Relaxed structures from a DFT study of the reaction H2(g) + Cl* → H* + HCl(g) (exchange with a surface group; the two bonds swap partners) at a surface Sn atom next to Ge on Cl-covered Ge(001)-2×1

They can include metastable forms and reference structures, such as a clean host or a free molecule. Learned potentials proposed many of the starting structures, and made any amorphous part.

A slab (Cl16Ge111H32Sn), relaxed in r2SCAN+rVV10 with the first 64 atoms held:
160
Lattice="16.001 0 0 0 16.001 0 0 0 30" pbc="T T F"
H 2 0.829 6
H 6 0.829 6
H 10.001 0.829 6
H 14.001 0.829 6
H 2 3.171 6
H 6 3.171 6
H 10.001 3.171 6
H 14.001 3.171 6
H 2 4.829 6
H 6 4.829 6
H 10.001 4.829 6
H 14.001 4.829 6
H 2 7.171 6
H 6 7.171 6
H 10.001 7.171 6
H 14.001 7.171 6
H 2 8.83 6
H 6 8.83 6
H 10.001 8.83 6
H 14.001 8.83 6
H 2 11.172 6
H 6 11.172 6
H 10.001 11.172 6
H 14.001 11.172 6
H 2 12.83 6
H 6 12.83 6
H 10.001 12.83 6
H 14.001 12.83 6
H 2 15.172 6
H 6 15.172 6
H 10.001 15.172 6
H 14.001 15.172 6
Ge 2 2 7
Ge 6 2 7
Ge 10.001 2 7
Ge 14.001 2 7
Ge 2 6 7
Ge 6 6 7
Ge 10.001 6 7
Ge 14.001 6 7
Ge 2 10.001 7
Ge 6 10.001 7
Ge 10.001 10.001 7
Ge 14.001 10.001 7
Ge 2 14.001 7
Ge 6 14.001 7
Ge 10.001 14.001 7
Ge 14.001 14.001 7
Ge 0 2 8.414
Ge 4 2 8.414
Ge 8.001 2 8.414
Ge 12.001 2 8.414
Ge 0 6 8.414
Ge 4 6 8.414
Ge 8.001 6 8.414
Ge 12.001 6 8.414
Ge 0 10.001 8.414
Ge 4 10.001 8.414
Ge 8.001 10.001 8.414
Ge 12.001 10.001 8.414
Ge 0 14.001 8.414
Ge 4 14.001 8.414
Ge 8.001 14.001 8.414
Ge 12.001 14.001 8.414
Ge 4.027 0 9.821
Ge 7.973 0 9.822
Ge 12.031 0 9.82
Ge 15.975 0 9.822
Ge 4.024 3.998 9.82
Ge 7.979 4.001 9.824
Ge 12.026 4.001 9.825
Ge 15.974 3.999 9.82
Ge 4.028 8 9.825
Ge 7.972 8.001 9.824
Ge 12.023 8 9.828
Ge 15.971 8.001 9.822
Ge 4.024 12.002 9.82
Ge 7.978 12 9.825
Ge 12.026 11.999 9.825
Ge 15.974 12.002 9.82
Ge 2.001 0 11.16
Ge 10.004 0 11.153
Ge 1.998 4 11.159
Ge 10.003 4.01 11.173
Ge 1.998 8.001 11.16
Ge 9.994 8.001 11.17
Ge 1.998 12.002 11.159
Ge 10.003 11.991 11.173
Ge 5.998 0 11.306
Ge 14.003 0 11.307
Ge 5.998 3.993 11.299
Ge 14.004 3.998 11.306
Ge 6.002 8.001 11.313
Ge 14 8 11.312
Ge 5.998 12.008 11.299
Ge 14.004 12.002 11.306
Ge 2.001 2 12.536
Ge 10.005 1.998 12.533
Ge 1.994 6 12.535
Ge 1.995 10.001 12.535
Ge 2.001 14.001 12.536
Ge 10.004 14.004 12.532
Ge 9.992 6.011 12.562
Ge 9.992 9.99 12.562
Ge 5.998 1.998 12.762
Ge 14.004 1.999 12.763
Ge 5.992 5.986 12.754
Ge 14.004 5.995 12.764
Ge 5.992 10.015 12.754
Ge 14.005 10.006 12.763
Ge 5.998 14.004 12.763
Ge 14.004 14.002 12.763
Ge 0.091 2 14.078
Ge 3.911 2 14.08
Ge 8.09 1.976 14.07
Ge 11.916 1.997 14.076
Ge 8.06 5.937 14.086
Ge 0.089 6 14.085
Ge 3.909 5.994 14.069
Ge 11.923 6.003 14.085
Ge 0.089 9.999 14.085
Ge 3.909 10.007 14.07
Ge 11.923 9.998 14.084
Ge 8.06 10.064 14.085
Ge 0.091 14 14.078
Ge 3.911 14.001 14.08
Ge 8.09 14.026 14.07
Ge 11.916 14.004 14.076
Ge 0.74 -0.001 15.334
Ge 3.261 0 15.335
Ge 8.747 0 15.335
Ge 11.267 0 15.336
Ge 0.739 3.998 15.337
Ge 3.26 4 15.335
Ge 8.742 3.956 15.323
Ge 11.263 3.997 15.33
Ge 0.757 7.999 15.339
Ge 3.276 8.001 15.317
Ge 0.738 12.001 15.337
Ge 3.26 12.001 15.336
Ge 8.742 12.045 15.322
Ge 11.263 12.005 15.33
Ge 11.402 8.001 15.401
Sn 8.716 8 15.556
Cl 8.007 3.997 17.345
Cl 4.038 8.001 17.327
Cl 12.384 8.001 17.315
Cl 8.006 12.004 17.344
Cl 0.001 0 17.353
Cl 3.999 0.001 17.355
Cl 8 0.001 17.351
Cl 12.006 0 17.355
Cl 4.003 4.007 17.353
Cl 11.981 4.002 17.357
Cl 15.999 3.997 17.355
Cl 0.101 8 17.385
Cl 4.001 11.997 17.354
Cl 11.982 11.998 17.357
Cl 15.998 12.004 17.355
Cl 7.928 8.001 17.744

A slab (Cl16Ge111H34Sn), relaxed in r2SCAN+rVV10 with the first 64 atoms held:
162
Lattice="16.001 0 0 0 16.001 0 0 0 30" pbc="T T F"
H 2 0.829 6
H 6 0.829 6
H 10.001 0.829 6
H 14.001 0.829 6
H 2 3.171 6
H 6 3.171 6
H 10.001 3.171 6
H 14.001 3.171 6
H 2 4.829 6
H 6 4.829 6
H 10.001 4.829 6
H 14.001 4.829 6
H 2 7.171 6
H 6 7.171 6
H 10.001 7.171 6
H 14.001 7.171 6
H 2 8.83 6
H 6 8.83 6
H 10.001 8.83 6
H 14.001 8.83 6
H 2 11.172 6
H 6 11.172 6
H 10.001 11.172 6
H 14.001 11.172 6
H 2 12.83 6
H 6 12.83 6
H 10.001 12.83 6
H 14.001 12.83 6
H 2 15.172 6
H 6 15.172 6
H 10.001 15.172 6
H 14.001 15.172 6
Ge 2 2 7
Ge 6 2 7
Ge 10.001 2 7
Ge 14.001 2 7
Ge 2 6 7
Ge 6 6 7
Ge 10.001 6 7
Ge 14.001 6 7
Ge 2 10.001 7
Ge 6 10.001 7
Ge 10.001 10.001 7
Ge 14.001 10.001 7
Ge 2 14.001 7
Ge 6 14.001 7
Ge 10.001 14.001 7
Ge 14.001 14.001 7
Ge 0 2 8.414
Ge 4 2 8.414
Ge 8.001 2 8.414
Ge 12.001 2 8.414
Ge 0 6 8.414
Ge 4 6 8.414
Ge 8.001 6 8.414
Ge 12.001 6 8.414
Ge 0 10.001 8.414
Ge 4 10.001 8.414
Ge 8.001 10.001 8.414
Ge 12.001 10.001 8.414
Ge 0 14.001 8.414
Ge 4 14.001 8.414
Ge 8.001 14.001 8.414
Ge 12.001 14.001 8.414
Ge 4.027 0 9.821
Ge 7.973 0 9.822
Ge 12.031 0 9.82
Ge 15.975 0 9.822
Ge 4.024 3.998 9.82
Ge 7.978 4.001 9.824
Ge 12.026 4.001 9.825
Ge 15.974 3.999 9.82
Ge 4.028 8 9.825
Ge 7.972 8.001 9.824
Ge 12.023 8 9.828
Ge 15.971 8.001 9.822
Ge 4.024 12.002 9.82
Ge 7.978 12.001 9.825
Ge 12.026 11.999 9.825
Ge 15.974 12.002 9.82
Ge 2.001 0 11.159
Ge 10.005 0 11.153
Ge 1.998 4 11.159
Ge 10.003 4.01 11.172
Ge 1.998 8.001 11.159
Ge 9.994 8 11.17
Ge 1.999 12.001 11.159
Ge 10.003 11.991 11.172
Ge 5.998 0 11.306
Ge 14.003 0 11.307
Ge 5.998 3.993 11.299
Ge 14.004 3.999 11.306
Ge 6.002 8.001 11.314
Ge 14 8 11.312
Ge 5.998 12.008 11.299
Ge 14.004 12.002 11.306
Ge 2.001 2 12.535
Ge 10.005 1.998 12.532
Ge 1.994 6 12.535
Ge 1.994 10.001 12.535
Ge 2.001 14.001 12.535
Ge 10.005 14.003 12.532
Ge 9.991 6.011 12.561
Ge 9.992 9.99 12.561
Ge 5.998 1.997 12.762
Ge 14.004 1.999 12.763
Ge 5.992 5.986 12.754
Ge 14.004 5.995 12.763
Ge 5.992 10.015 12.754
Ge 14.005 10.006 12.763
Ge 5.998 14.004 12.763
Ge 14.004 14.002 12.763
Ge 0.091 2 14.078
Ge 3.911 2 14.079
Ge 8.09 1.976 14.07
Ge 11.916 1.998 14.076
Ge 8.06 5.937 14.085
Ge 0.089 6.001 14.086
Ge 3.909 5.994 14.069
Ge 11.923 6.003 14.083
Ge 0.089 9.999 14.086
Ge 3.909 10.008 14.069
Ge 11.923 9.999 14.084
Ge 8.061 10.063 14.085
Ge 0.091 14 14.078
Ge 3.911 14.001 14.079
Ge 8.091 14.025 14.07
Ge 11.916 14.004 14.076
Ge 0.74 -0.001 15.334
Ge 3.262 0 15.334
Ge 8.748 0 15.334
Ge 11.267 0 15.335
Ge 0.738 3.998 15.337
Ge 3.26 4 15.335
Ge 8.742 3.956 15.323
Ge 11.263 3.997 15.329
Ge 0.757 8 15.339
Ge 3.276 8.001 15.316
Ge 0.738 12.001 15.337
Ge 3.26 12.001 15.335
Ge 8.742 12.045 15.322
Ge 11.264 12.005 15.33
Ge 11.403 8.001 15.4
Sn 8.717 8 15.556
Cl 8.008 3.996 17.345
Cl 4.037 8.001 17.327
Cl 12.387 8.001 17.313
Cl 8.008 12.003 17.345
Cl 0.003 0 17.353
Cl 4 0 17.354
Cl 8.002 0 17.351
Cl 12.006 0 17.355
Cl 4.002 4.007 17.353
Cl 11.98 4.003 17.357
Cl 15.997 3.997 17.355
Cl 0.105 8 17.387
Cl 4.002 11.996 17.354
Cl 11.981 11.998 17.358
Cl 15.998 12.004 17.355
Cl 7.925 8 17.743
H 10.7 9.681 22.898
H 10.229 10.253 22.869

A slab (Cl16Ge111H34Sn), relaxed in r2SCAN+rVV10 with the first 64 atoms held:
162
Lattice="16.001 0 0 0 16.001 0 0 0 30" pbc="T T F"
H 2 0.829 6
H 6 0.829 6
H 10.001 0.829 6
H 14.001 0.829 6
H 2 3.171 6
H 6 3.171 6
H 10.001 3.171 6
H 14.001 3.171 6
H 2 4.829 6
H 6 4.829 6
H 10.001 4.829 6
H 14.001 4.829 6
H 2 7.171 6
H 6 7.171 6
H 10.001 7.171 6
H 14.001 7.171 6
H 2 8.83 6
H 6 8.83 6
H 10.001 8.83 6
H 14.001 8.83 6
H 2 11.172 6
H 6 11.172 6
H 10.001 11.172 6
H 14.001 11.172 6
H 2 12.83 6
H 6 12.83 6
H 10.001 12.83 6
H 14.001 12.83 6
H 2 15.172 6
H 6 15.172 6
H 10.001 15.172 6
H 14.001 15.172 6
Ge 2 2 7
Ge 6 2 7
Ge 10.001 2 7
Ge 14.001 2 7
Ge 2 6 7
Ge 6 6 7
Ge 10.001 6 7
Ge 14.001 6 7
Ge 2 10.001 7
Ge 6 10.001 7
Ge 10.001 10.001 7
Ge 14.001 10.001 7
Ge 2 14.001 7
Ge 6 14.001 7
Ge 10.001 14.001 7
Ge 14.001 14.001 7
Ge 0 2 8.414
Ge 4 2 8.414
Ge 8.001 2 8.414
Ge 12.001 2 8.414
Ge 0 6 8.414
Ge 4 6 8.414
Ge 8.001 6 8.414
Ge 12.001 6 8.414
Ge 0 10.001 8.414
Ge 4 10.001 8.414
Ge 8.001 10.001 8.414
Ge 12.001 10.001 8.414
Ge 0 14.001 8.414
Ge 4 14.001 8.414
Ge 8.001 14.001 8.414
Ge 12.001 14.001 8.414
Ge 4.027 0 9.821
Ge 7.972 0 9.822
Ge 12.031 -0.001 9.818
Ge 15.976 0 9.82
Ge 4.026 3.999 9.822
Ge 7.977 4.002 9.827
Ge 12.025 4.001 9.824
Ge 15.978 4 9.821
Ge 4.029 8 9.827
Ge 7.971 8 9.826
Ge 12.021 8 9.828
Ge 15.974 8 9.823
Ge 4.025 12.002 9.82
Ge 7.977 12 9.825
Ge 12.025 12 9.824
Ge 15.974 12.003 9.818
Ge 2.001 0 11.158
Ge 2.002 4.003 11.164
Ge 10.003 4.01 11.173
Ge 2 7.998 11.164
Ge 9.992 7.998 11.173
Ge 1.998 12.003 11.157
Ge 10.002 11.99 11.171
Ge 10.004 15.999 11.151
Ge 5.998 0.002 11.308
Ge 5.997 3.999 11.306
Ge 14.004 3.997 11.301
Ge 6.002 7.995 11.32
Ge 14 8.003 11.306
Ge 5.997 12.005 11.301
Ge 14.003 12.005 11.301
Ge 14.003 15.998 11.302
Ge 2.001 1.999 12.534
Ge 10.005 1.995 12.529
Ge 2.004 6 12.548
Ge 1.993 10.004 12.533
Ge 1.999 14.001 12.533
Ge 10.004 14.003 12.53
Ge 9.99 6.008 12.566
Ge 9.992 9.99 12.561
Ge 5.997 2.001 12.766
Ge 14.004 1.995 12.755
Ge 5.991 5.987 12.776
Ge 14.004 5.996 12.752
Ge 5.99 10.012 12.758
Ge 14.003 10.01 12.755
Ge 5.997 14.003 12.762
Ge 14.003 14.002 12.761
Ge 0.086 1.995 14.072
Ge 3.907 2.001 14.082
Ge 8.094 1.977 14.069
Ge 11.92 1.992 14.069
Ge 8.067 5.938 14.105
Ge 0.082 6.001 14.076
Ge 3.908 5.997 14.107
Ge 11.93 6.005 14.077
Ge 0.083 10.006 14.078
Ge 3.904 10.009 14.071
Ge 11.927 10.002 14.079
Ge 8.061 10.064 14.087
Ge 0.089 14.001 14.077
Ge 3.909 14.002 14.077
Ge 8.091 14.026 14.067
Ge 11.915 14.003 14.074
Ge 0.738 0 15.333
Ge 3.259 -0.001 15.335
Ge 8.748 -0.001 15.333
Ge 11.268 0 15.334
Ge 8.768 3.946 15.328
Ge 0.716 3.997 15.328
Ge 3.233 3.988 15.348
Ge 11.284 3.996 15.32
Ge 0.731 8.003 15.328
Ge 3.245 8.018 15.329
Ge 0.736 12.003 15.336
Ge 3.258 12.005 15.335
Ge 8.743 12.047 15.322
Ge 11.264 12.005 15.329
Ge 11.417 8.003 15.394
Sn 8.739 8.01 15.56
H 6.066 5.66 16.438
H 5.903 6.385 16.499
Cl 12.006 4 17.346
Cl 15.969 3.995 17.343
Cl 12.383 8.002 17.315
Cl 8.006 12.016 17.343
Cl 7.999 15.989 17.349
Cl 12.007 0.001 17.353
Cl 15.999 0.001 17.351
Cl 3.895 3.917 17.394
Cl 8.099 3.913 17.376
Cl 0.069 8.001 17.372
Cl 3.911 8.109 17.375
Cl 4.002 12.015 17.352
Cl 11.983 11.999 17.356
Cl 15.994 12.003 17.354
Cl 3.998 15.987 17.354
Cl 8.019 8.073 17.772

A slab (Cl16Ge111H34Sn), relaxed in r2SCAN+rVV10 with the first 64 atoms held:
162
Lattice="16.001 0 0 0 16.001 0 0 0 30" pbc="T T F"
H 2 0.829 6
H 6 0.829 6
H 10.001 0.829 6
H 14.001 0.829 6
H 2 3.171 6
H 6 3.171 6
H 10.001 3.171 6
H 14.001 3.171 6
H 2 4.829 6
H 6 4.829 6
H 10.001 4.829 6
H 14.001 4.829 6
H 2 7.171 6
H 6 7.171 6
H 10.001 7.171 6
H 14.001 7.171 6
H 2 8.83 6
H 6 8.83 6
H 10.001 8.83 6
H 14.001 8.83 6
H 2 11.172 6
H 6 11.172 6
H 10.001 11.172 6
H 14.001 11.172 6
H 2 12.83 6
H 6 12.83 6
H 10.001 12.83 6
H 14.001 12.83 6
H 2 15.172 6
H 6 15.172 6
H 10.001 15.172 6
H 14.001 15.172 6
Ge 2 2 7
Ge 6 2 7
Ge 10.001 2 7
Ge 14.001 2 7
Ge 2 6 7
Ge 6 6 7
Ge 10.001 6 7
Ge 14.001 6 7
Ge 2 10.001 7
Ge 6 10.001 7
Ge 10.001 10.001 7
Ge 14.001 10.001 7
Ge 2 14.001 7
Ge 6 14.001 7
Ge 10.001 14.001 7
Ge 14.001 14.001 7
Ge 0 2 8.414
Ge 4 2 8.414
Ge 8.001 2 8.414
Ge 12.001 2 8.414
Ge 0 6 8.414
Ge 4 6 8.414
Ge 8.001 6 8.414
Ge 12.001 6 8.414
Ge 0 10.001 8.414
Ge 4 10.001 8.414
Ge 8.001 10.001 8.414
Ge 12.001 10.001 8.414
Ge 0 14.001 8.414
Ge 4 14.001 8.414
Ge 8.001 14.001 8.414
Ge 12.001 14.001 8.414
Ge 4.027 0 9.821
Ge 7.973 0 9.821
Ge 12.032 0 9.82
Ge 15.975 0 9.821
Ge 4.025 3.998 9.819
Ge 7.978 4.001 9.824
Ge 12.027 4.001 9.825
Ge 15.975 3.999 9.82
Ge 4.028 8 9.825
Ge 7.972 8.001 9.823
Ge 12.024 8 9.828
Ge 15.972 8.001 9.822
Ge 4.025 12.002 9.819
Ge 7.979 12 9.824
Ge 12.027 12 9.825
Ge 15.975 12.002 9.82
Ge 2.001 0 11.159
Ge 10.004 0 11.152
Ge 1.999 4 11.158
Ge 10.003 4.011 11.172
Ge 1.998 8.001 11.158
Ge 9.994 8.001 11.169
Ge 1.999 12.001 11.158
Ge 10.003 11.991 11.171
Ge 5.999 0 11.306
Ge 14.004 0 11.307
Ge 5.998 3.993 11.298
Ge 14.004 3.999 11.306
Ge 6.003 8 11.313
Ge 14.001 8.001 11.311
Ge 5.998 12.008 11.298
Ge 14.004 12.003 11.306
Ge 2.002 2 12.534
Ge 10.004 1.998 12.53
Ge 1.995 6 12.533
Ge 1.995 10.001 12.533
Ge 2.002 14.001 12.534
Ge 10.005 14.004 12.53
Ge 9.992 6.012 12.56
Ge 9.992 9.991 12.559
Ge 5.999 1.998 12.762
Ge 14.005 1.999 12.761
Ge 5.992 5.985 12.753
Ge 14.006 5.996 12.762
Ge 5.991 10.015 12.752
Ge 14.005 10.006 12.763
Ge 5.999 14.004 12.761
Ge 14.005 14.002 12.762
Ge 0.092 1.999 14.076
Ge 3.912 2.001 14.077
Ge 8.091 1.975 14.069
Ge 11.916 1.997 14.071
Ge 8.061 5.935 14.084
Ge 0.09 6.002 14.083
Ge 3.91 5.995 14.068
Ge 11.924 6.004 14.082
Ge 0.089 9.999 14.083
Ge 3.909 10.006 14.067
Ge 11.923 9.999 14.082
Ge 8.06 10.064 14.081
Ge 0.092 14.002 14.076
Ge 3.912 14.001 14.077
Ge 8.091 14.025 14.067
Ge 11.916 14.003 14.074
Ge 0.741 0 15.333
Ge 3.262 0.001 15.332
Ge 8.749 -0.001 15.333
Ge 11.268 0.001 15.332
Ge 0.74 3.999 15.334
Ge 3.261 4.001 15.332
Ge 8.746 3.955 15.322
Ge 11.267 3.996 15.325
Ge 0.758 8 15.337
Ge 3.276 8.001 15.317
Ge 0.74 12.002 15.333
Ge 3.261 12.001 15.332
Ge 8.742 12.044 15.321
Ge 11.263 12.005 15.327
Ge 11.4 8.001 15.398
Sn 8.714 8.001 15.552
Cl 8.001 -0.001 17.349
Cl 12.012 0.002 17.349
Cl 4.009 4.007 17.348
Cl 8.015 4.001 17.346
Cl 11.995 3.996 17.348
Cl 4.031 8.001 17.33
Cl 12.387 8.004 17.311
Cl 4.009 11.995 17.348
Cl 8.008 12.004 17.343
Cl 15.994 12.004 17.35
Cl 0.003 -0.001 17.353
Cl 4.002 0.001 17.352
Cl 15.998 3.996 17.351
Cl 0.102 7.999 17.384
Cl 11.982 12 17.355
Cl 7.908 8.014 17.734
H 10.387 6.414 19.529
H 10.127 5.734 19.678

A slab (Cl15Ge111H33Sn), relaxed in r2SCAN+rVV10 with the first 64 atoms held:
160
Lattice="16.001 0 0 0 16.001 0 0 0 30" pbc="T T F"
H 2 0.829 6
H 6 0.829 6
H 10.001 0.829 6
H 14.001 0.829 6
H 2 3.171 6
H 6 3.171 6
H 10.001 3.171 6
H 14.001 3.171 6
H 2 4.829 6
H 6 4.829 6
H 10.001 4.829 6
H 14.001 4.829 6
H 2 7.171 6
H 6 7.171 6
H 10.001 7.171 6
H 14.001 7.171 6
H 2 8.83 6
H 6 8.83 6
H 10.001 8.83 6
H 14.001 8.83 6
H 2 11.172 6
H 6 11.172 6
H 10.001 11.172 6
H 14.001 11.172 6
H 2 12.83 6
H 6 12.83 6
H 10.001 12.83 6
H 14.001 12.83 6
H 2 15.172 6
H 6 15.172 6
H 10.001 15.172 6
H 14.001 15.172 6
Ge 2 2 7
Ge 6 2 7
Ge 10.001 2 7
Ge 14.001 2 7
Ge 2 6 7
Ge 6 6 7
Ge 10.001 6 7
Ge 14.001 6 7
Ge 2 10.001 7
Ge 6 10.001 7
Ge 10.001 10.001 7
Ge 14.001 10.001 7
Ge 2 14.001 7
Ge 6 14.001 7
Ge 10.001 14.001 7
Ge 14.001 14.001 7
Ge 0 2 8.414
Ge 4 2 8.414
Ge 8.001 2 8.414
Ge 12.001 2 8.414
Ge 0 6 8.414
Ge 4 6 8.414
Ge 8.001 6 8.414
Ge 12.001 6 8.414
Ge 0 10.001 8.414
Ge 4 10.001 8.414
Ge 8.001 10.001 8.414
Ge 12.001 10.001 8.414
Ge 0 14.001 8.414
Ge 4 14.001 8.414
Ge 8.001 14.001 8.414
Ge 12.001 14.001 8.414
Ge 4.027 0 9.821
Ge 7.973 0 9.822
Ge 12.029 0 9.821
Ge 15.975 0 9.822
Ge 4.026 3.999 9.821
Ge 7.979 4 9.823
Ge 12.026 4.001 9.826
Ge 15.973 4 9.821
Ge 4.029 8 9.824
Ge 7.973 8.001 9.822
Ge 12.026 8 9.825
Ge 15.972 8.001 9.822
Ge 4.026 12.002 9.821
Ge 7.979 12.001 9.823
Ge 12.026 11.999 9.826
Ge 15.973 12.002 9.821
Ge 2 0 11.159
Ge 10.002 0 11.157
Ge 1.998 4 11.158
Ge 10.001 4.01 11.172
Ge 1.999 8.001 11.158
Ge 9.997 8 11.162
Ge 1.998 12.001 11.158
Ge 10.002 11.992 11.171
Ge 5.998 0 11.306
Ge 14.002 0 11.307
Ge 6.001 3.996 11.301
Ge 14.003 4.002 11.31
Ge 6.002 8.001 11.311
Ge 14.001 8 11.311
Ge 6.002 12.006 11.301
Ge 14.003 11.999 11.309
Ge 2 2 12.535
Ge 10.002 1.999 12.535
Ge 1.994 6 12.533
Ge 1.994 10.001 12.533
Ge 2 14.001 12.535
Ge 10.002 14.002 12.535
Ge 9.993 6.013 12.552
Ge 9.994 9.988 12.551
Ge 5.999 1.998 12.762
Ge 14.003 2 12.763
Ge 6.003 5.99 12.755
Ge 14.002 6.001 12.769
Ge 6.003 10.011 12.755
Ge 14.002 10 12.768
Ge 5.999 14.003 12.762
Ge 14.003 14.001 12.763
Ge 0.09 2 14.078
Ge 3.912 2 14.077
Ge 8.088 1.98 14.076
Ge 11.915 1.999 14.077
Ge 0.09 6.004 14.089
Ge 3.914 5.993 14.061
Ge 8.076 5.973 14.084
Ge 11.914 6.013 14.081
Ge 0.091 9.997 14.088
Ge 3.915 10.009 14.061
Ge 8.076 10.027 14.083
Ge 11.914 9.99 14.081
Ge 0.09 14.001 14.078
Ge 3.911 14.002 14.077
Ge 8.087 14.022 14.076
Ge 11.915 14.003 14.077
Ge 0.741 -0.001 15.333
Ge 3.261 0.001 15.333
Ge 8.747 0 15.337
Ge 11.268 0.001 15.335
Ge 0.741 3.999 15.335
Ge 3.262 4.002 15.33
Ge 8.739 3.976 15.308
Ge 11.26 4.003 15.322
Ge 0.768 8 15.345
Ge 3.288 8.001 15.306
Ge 0.74 12.001 15.335
Ge 3.262 12 15.331
Ge 8.74 12.024 15.306
Ge 11.26 12 15.321
Ge 11.349 8.002 15.397
Sn 8.675 8 15.624
H 8.072 7.998 17.218
Cl 4.006 4.009 17.349
Cl 8.012 4.056 17.339
Cl 4.096 8.001 17.306
Cl 12.387 8.003 17.29
Cl 8.01 11.942 17.336
Cl 0.003 -0.001 17.353
Cl 4.002 0.001 17.352
Cl 8.005 0 17.357
Cl 12.006 0.001 17.355
Cl 0.002 3.996 17.355
Cl 11.972 4.009 17.353
Cl 0.123 8.001 17.396
Cl 0.004 12.005 17.356
Cl 4.005 11.994 17.35
Cl 11.972 11.993 17.353
